Relaxed surfaces of SrB2O4 (P21/c)

Miller indices refer to the conventional cell with roughly a = 5.3 Å, b = 11.3 Å, c = 4.9 Å, beta = 109.2°. A slab's termination, or an adsorbate's site, needn't be the most stable one. Unless it was free, the lattice is the bulk crystal's, which may come from another functional.

A (010) slab (8 B, 16 O and 4 Sr atoms), relaxed in r2SCAN+rVV10:
28
Lattice="4.8803 0 0 -1.7583 5.0432 0 0 0 26.485" pbc="T T F"
O 3.658 1.297 7.872
Sr 1.154 0.831 8.572
B 3.531 2.286 8.744
O 2.373 3.069 8.813
O -0.379 2.488 9.734
B 2.145 3.653 10.144
O 0.911 4.469 10.212
O -1.522 4.482 10.491
B -0.288 3.684 10.627
O 2.033 2.538 11.107
O -0.089 3.222 12.009
Sr 3.717 0.927 12.056
B 1.253 2.722 12.284
O 1.239 1.459 13.111
O 1.883 3.584 13.374
B 1.869 2.322 14.201
Sr -0.595 4.116 14.429
O 3.211 1.821 14.476
O 1.089 2.505 15.378
B 3.41 1.359 15.858
O 4.644 0.561 15.994
O 2.211 0.574 16.273
B 0.977 1.391 16.341
O 3.501 2.555 16.751
O 0.749 1.974 17.672
B -0.409 2.757 17.741
Sr 1.968 4.212 17.913
O -0.536 3.746 18.613

A (111) slab (32 B, 64 O and 16 Sr atoms), relaxed in r2SCAN+rVV10:
112
Lattice="8.337 0 0 3.8861 11.6993 0 0 0 26.042" pbc="T T F"
O 8.205 4.772 7.662
O 3.993 2.246 7.929
O 10.938 8.47 7.852
B 10.052 9.46 7.924
O 10.279 10.828 7.916
O 2.097 3.702 8.024
O 8.633 9.224 8.089
B 2.742 2.503 8.302
O 6.663 7.936 8.319
B 8.029 8.011 8.315
Sr 6.072 3.369 8.414
B 9.017 3.814 8.394
O 8.36 2.561 8.466
O 0.165 0.148 8.661
O 8.776 6.926 8.69
Sr 4.658 9.505 8.67
Sr 2.747 6.099 8.845
B 8.13 5.591 8.853
Sr 4.175 0.054 9.033
O 2.069 1.559 9.131
B 11.026 11.395 9.102
B 0.56 1.419 9.184
O 6.78 5.75 9.369
O 6.391 0.898 9.549
B 6.296 7.108 9.532
O 9.004 4.715 9.725
O 4.85 7.171 9.685
O 11.12 10.337 10.084
O 8.429 1.512 10.645
O 4.316 4.147 10.561
O 6.382 10.202 10.558
B 6.955 1.553 10.744
O 7.001 7.763 10.688
O 6.458 2.946 10.798
B 4.44 7.264 11.119
O 2.967 7.152 11.193
Sr 9.471 8.851 11.249
O 4.385 1.838 11.313
B 5.092 3.087 11.295
B 6.335 8.876 11.315
Sr 2.055 2.898 11.358
O 8.456 11.148 11.437
O 4.939 8.558 11.625
Sr 7.389 5.146 11.782
B 7.093 10.756 11.761
B 4.346 4.91 11.865
O 5.054 6.163 11.876
O 6.472 0.879 12.004
Sr 4.039 11.048 12.032
B 5.012 0.718 12.051
O 2.484 0.107 12.409
O 2.985 5.068 12.376
B 2.502 6.451 12.455
O 7.109 9.406 12.499
O 5.121 3.854 12.618
O 9.378 6.53 12.559
O 8.796 3.376 13.424
O 4.539 0.7 13.482
O 10.694 9.523 13.543
B 3.078 0.779 13.587
O 3.096 7.122 13.633
O 2.595 2.161 13.666
O 7.446 6.35 14.038
B 8.905 6.511 13.991
Sr 5.427 7.881 14.01
O 0.526 1.066 14.166
B 1.234 2.32 14.177
Sr 6.529 2.083 14.26
B 10.711 8.173 14.281
O 4.527 10.371 14.417
O 9.348 7.781 14.605
B 8.825 4.143 14.747
Sr 3.526 4.332 14.684
O 9.532 5.391 14.729
B 11.468 10.053 14.727
O 2.613 0.078 14.849
Sr 8.332 10.078 14.793
B 5.027 11.664 14.923
O 7.459 4.283 15.244
B 6.962 5.677 15.298
O 5.488 5.717 15.397
O 10.802 11.166 15.354
O 1.264 3.082 15.481
O 3.085 8.727 15.484
O 6.683 8.592 15.958
O 4.913 2.515 16.317
O 0.731 0.059 16.357
B 7.621 0.121 16.509
O 7.526 6.331 16.493
O 7.138 1.48 16.673
O 3.512 5.671 16.911
B 5.021 5.81 16.858
B 6.777 7.534 16.94
Sr 9.742 7.176 17.009
Sr 2.833 1.13 17.197
B 5.787 1.638 17.189
O 5.142 0.303 17.352
O 5.416 7.081 17.381
Sr 4.809 9.424 17.372
B 4.9 3.416 17.648
Sr 7.845 3.861 17.628
O 5.557 4.669 17.576
B 2.838 4.726 17.74
B 9.774 10.918 17.727
O 11.141 10.993 17.723
O 3.483 3.528 18.018
O 9.171 9.705 17.953
O 9.924 4.984 18.113
O 7.525 8.101 18.126
B 7.751 9.469 18.118
O 6.866 10.459 18.19
O 5.712 2.458 18.38

A (101) slab (32 B, 64 O and 16 Sr atoms), relaxed in r2SCAN+rVV10:
112
Lattice="8.337 0 0 0 11.3207 0 0 0 27.8125" pbc="T T F"
O 6.366 0.05 7.89
B 6.139 10.046 8.235
O 0.14 1.19 8.342
O 7.025 9.067 8.401
O 4.723 9.871 8.458
O 2.057 2.591 8.611
Sr 4.139 1.383 8.739
B 7.09 0.876 8.903
B 0.787 2.274 8.875
Sr 0.754 10.23 8.934
O 6.382 2.149 9.021
O 2.773 8.675 9.034
B 4.138 8.759 9.005
O 4.292 5.499 9.167
O 6.508 4.486 9.699
O 4.894 7.826 9.665
O 0.091 3.033 9.875
B 6.933 3.112 9.945
Sr 7.188 6.996 9.984
O 7.237 0.098 10.11
B 5.138 4.722 10.067
B 4.251 6.566 10.141
Sr 2.157 4.434 10.247
B 2.414 8.207 10.426
O 4.437 3.526 10.478
O 0.964 8.304 10.548
O 2.446 0.117 10.631
O 2.907 6.86 10.628
O 4.551 1.245 11.192
O 5.131 5.908 11.175
O 6.485 2.753 11.381
O 3.112 9.133 11.373
B 5.031 2.623 11.475
B 3.186 0.962 11.63
Sr 5.562 10.289 11.605
B 2.434 10.357 11.715
Sr 0.13 1.277 11.836
B 0.552 8.739 11.92
O 2.476 2.161 11.968
O 7.415 8.657 11.989
O 0.47 5.535 12.112
O 1.058 10.104 12.138
O 2.603 4.449 12.7
O 3.213 11.188 12.702
O 4.543 2.98 12.86
O 1.159 7.83 12.902
B 3.074 3.083 12.964
B 1.227 4.705 13.113
Sr 3.503 6.861 13.081
Sr 6.526 4.525 13.18
B 0.456 6.611 13.169
O 0.523 3.496 13.442
B 6.948 8.257 13.361
O 5.484 8.377 13.461
O 6.866 0.127 13.623
O 7.409 6.878 13.57
O 0.679 1.217 14.243
O 1.222 5.787 14.189
O 2.604 2.716 14.351
O 7.565 9.157 14.371
B 1.14 2.597 14.452
B 7.632 0.951 14.644
Sr 1.562 10.186 14.632
Sr 4.585 1.201 14.731
B 6.861 10.366 14.699
B 5.014 8.744 14.848
O 6.929 2.17 14.91
O 3.545 8.641 14.952
O 4.875 5.527 15.111
O 5.485 10.109 15.113
O 7.03 4.444 15.674
O 7.618 11.195 15.7
O 0.673 2.997 15.823
O 5.612 7.821 15.844
B 7.536 3.078 15.893
Sr 7.958 6.937 15.976
B 5.654 4.697 16.097
Sr 2.526 4.629 16.207
B 4.902 6.622 16.182
B 3.057 8.283 16.338
O 4.976 3.473 16.439
O 1.603 8.413 16.432
O 2.957 0.248 16.637
O 3.537 6.905 16.621
O 5.18 1.199 17.185
O 5.642 5.778 17.182
O 7.124 2.644 17.265
O 3.651 9.187 17.334
B 5.674 2.547 17.387
Sr 5.931 10.095 17.566
B 3.837 0.905 17.671
O 0.851 5.759 17.703
B 2.95 10.382 17.745
Sr 0.9 1.336 17.829
O 7.997 8.693 17.938
B 1.155 8.772 17.867
O 3.194 2.165 18.148
O 1.58 10.147 18.114
O 3.796 11.16 18.645
O 5.315 3.015 18.778
B 3.95 3.099 18.808
O 1.706 7.81 18.792
Sr 7.334 4.569 18.878
B 0.998 6.536 18.91
B 7.301 7.934 18.937
Sr 3.949 7.044 19.074
O 6.031 8.251 19.201
O 1.063 3.406 19.412
O 3.365 4.21 19.354
O 7.948 6.85 19.471
B 1.949 4.386 19.578
O 1.722 5.71 19.922

A (131) slab (40 B, 80 O and 20 Sr atoms), relaxed in r2SCAN+rVV10:
140
Lattice="8.337 0 0 3.3215 14.3736 0 0 0 26.2563" pbc="T T F"
O 9.756 11.135 7.74
O 3.311 12.692 7.843
O 3.907 0.565 7.955
Sr 6.893 5.647 8.065
O 4.541 6.418 8.062
O 6.742 8.165 8.108
B 10.344 12.29 8.066
B 3.955 5.122 8.227
Sr 7.364 12.5 8.235
B 2.632 0.693 8.31
O 4.781 4.084 8.311
O 2.463 7.532 8.312
O 8.213 0.74 8.444
B 3.83 7.567 8.403
O 1.984 1.9 8.488
O 2.598 5.114 8.478
O 8.168 3.148 8.75
B 3.75 13.79 8.713
O 5.242 13.885 8.692
Sr 5.887 1.722 8.843
Sr 8.883 9.05 8.822
B 0.588 1.885 8.925
B 5.969 8.946 8.918
O 5.975 10.45 8.869
O 9.616 13.202 8.889
O 4.478 8.594 9.01
B 2.022 6.315 9.106
O 8.918 6.327 9.23
O 7.945 10.975 10.143
O 3.345 13.341 10.121
B 8.217 3.315 10.236
B 6.563 10.48 10.231
B 10.224 13.339 10.247
Sr 2.902 3.498 10.343
Sr 3.589 10.793 10.255
O 2.658 6.446 10.44
O 6.53 8.999 10.447
O 0.633 2.04 10.502
O 6.925 5.7 10.559
B 8.416 5.788 10.559
O 6.401 0.198 10.829
O 6.851 3.304 10.771
O 8.963 4.448 10.761
O 7.683 13.288 10.843
O 4.262 1.343 11.063
B 8.337 11.974 11.129
O 9.8 12.171 11.099
O 10.213 8.718 11.183
O 5.812 11.304 11.164
B 5.045 0.085 11.322
Sr 4.98 7.179 11.308
Sr 5.339 14.257 11.307
B 6.419 4.536 11.413
B 1.916 7.206 11.414
O 4.949 4.604 11.566
O 8.897 6.71 11.592
O 3.963 9.315 12.296
B 2.612 8.825 12.487
B 6.381 11.454 12.533
O 7.855 11.463 12.452
B 4.335 1.541 12.581
Sr 7.371 1.757 12.625
O 2.666 7.293 12.71
Sr 7.936 8.92 12.674
O 5.082 0.263 12.84
O 7.018 4.648 12.773
O 2.999 3.886 12.874
B 4.472 4.011 12.867
O 2.985 1.497 13.11
O 5.064 2.672 13.051
O 5.916 12.697 13.146
O 3.838 11.522 13.205
B 4.43 10.184 13.39
O 5.902 10.308 13.382
O 3.82 13.932 13.417
O 6.236 6.901 13.547
O 10.22 9.547 13.483
Sr 9.303 5.274 13.582
Sr 9.868 12.438 13.632
B 2.52 2.741 13.723
B 4.567 12.653 13.676
O 1.046 2.731 13.804
B 6.29 5.37 13.769
O 4.939 4.88 13.961
O 8.341 7.484 14.664
O 3.952 9.59 14.69
B 6.986 6.988 14.842
B 2.483 9.658 14.843
Sr 3.922 7.016 14.948
B 3.856 14.109 14.935
Sr 6.885 14.31 14.949
B 0.564 2.22 15.128
O 3.09 2.891 15.093
O 7.026 5.476 15.073
O 7.438 2.023 15.157
O 4.64 12.852 15.193
O 1.219 0.906 15.413
O 10.837 13.996 15.427
O 8.276 9.747 15.495
O 10.387 10.891 15.485
B 8.823 8.406 15.698
O 1.976 8.495 15.697
O 2.372 5.195 15.809
O 6.243 7.748 15.816
O 8.269 12.154 15.755
Sr 5.999 10.697 15.913
B 7.014 0.855 16.009
Sr 5.313 3.401 16.001
B 2.339 3.714 16.025
B 9.022 10.879 16.021
O 5.557 0.854 16.135
O 0.956 3.219 16.114
O 8.32 7.867 17.027
B 6.88 7.879 17.15
O 4.423 5.6 17.247
B 2.932 5.248 17.338
B 8.314 12.309 17.331
O 7.623 0.993 17.368
O 2.926 3.744 17.388
Sr 8.356 5.144 17.435
Sr 3.014 12.472 17.413
B 5.152 0.404 17.544
O 9.071 11.046 17.507
O 3.66 0.309 17.564
O 6.304 9.08 17.778
O 6.917 12.294 17.769
O 9.026 13.454 17.812
B 5.072 6.628 17.854
O 6.439 6.662 17.945
O 4.121 10.111 17.946
B 6.27 13.502 17.946
Sr 1.538 1.694 18.022
B 4.947 9.072 18.03
O 2.16 6.029 18.149
B 6.895 1.904 18.19
O 4.36 7.776 18.194
Sr 2.008 8.547 18.191
O 4.994 13.629 18.302
O 5.59 1.502 18.413
O 7.483 3.059 18.516

A (010) slab (16 B, 32 O and 8 Sr atoms), relaxed in r2SCAN+rVV10 with the first 32 atoms held:
56
Lattice="4.8803 0 0 -1.7583 5.0432 0 0 0 37.8057" pbc="T T F"
B 1.243 2.71 12.284
O 1.24 1.46 13.125
O 1.882 3.584 13.36
B 1.879 2.334 14.201
Sr -0.583 4.104 14.414
O 3.224 1.842 14.462
O 1.122 2.521 15.401
B 3.435 1.363 15.83
O 4.667 0.55 15.929
O 2.227 0.55 16.216
B 0.995 1.363 16.315
O 3.562 2.521 16.744
O 0.784 1.842 17.684
Sr 1.857 4.104 17.732
B -0.561 2.334 17.944
O -0.558 3.584 18.785
O 3.68 1.46 19.021
B 3.683 2.71 19.861
Sr 1.265 0.94 20.074
O 2.338 3.201 20.122
O -0.44 2.522 21.061
B 2.127 3.68 21.491
O 0.895 4.493 21.59
O -1.545 4.493 21.876
B -0.313 3.68 21.975
O 2 2.522 22.405
O -0.102 3.201 23.344
Sr 3.705 0.94 23.392
B 1.243 2.71 23.605
O 1.24 1.46 24.445
O 1.882 3.584 24.681
B 1.879 2.334 25.522
O 3.649 1.282 7.868
Sr 1.143 0.814 8.568
B 3.521 2.271 8.74
O 2.363 3.053 8.811
O -0.389 2.473 9.73
B 2.134 3.636 10.142
O 0.901 4.453 10.21
O -1.533 4.465 10.49
B -0.298 3.668 10.624
O 2.021 2.52 11.104
O -0.098 3.206 12.005
Sr 3.712 0.915 12.055
O 3.22 1.837 25.801
Sr -0.59 4.128 25.751
O 1.101 2.523 26.702
B 3.42 1.375 27.182
O 4.655 0.578 27.316
O 2.221 0.59 27.596
B 0.988 1.408 27.663
O 3.511 2.57 28.075
O 0.759 1.99 28.995
B -0.399 2.772 29.065
Sr 1.979 4.229 29.237
O -0.526 3.761 29.937
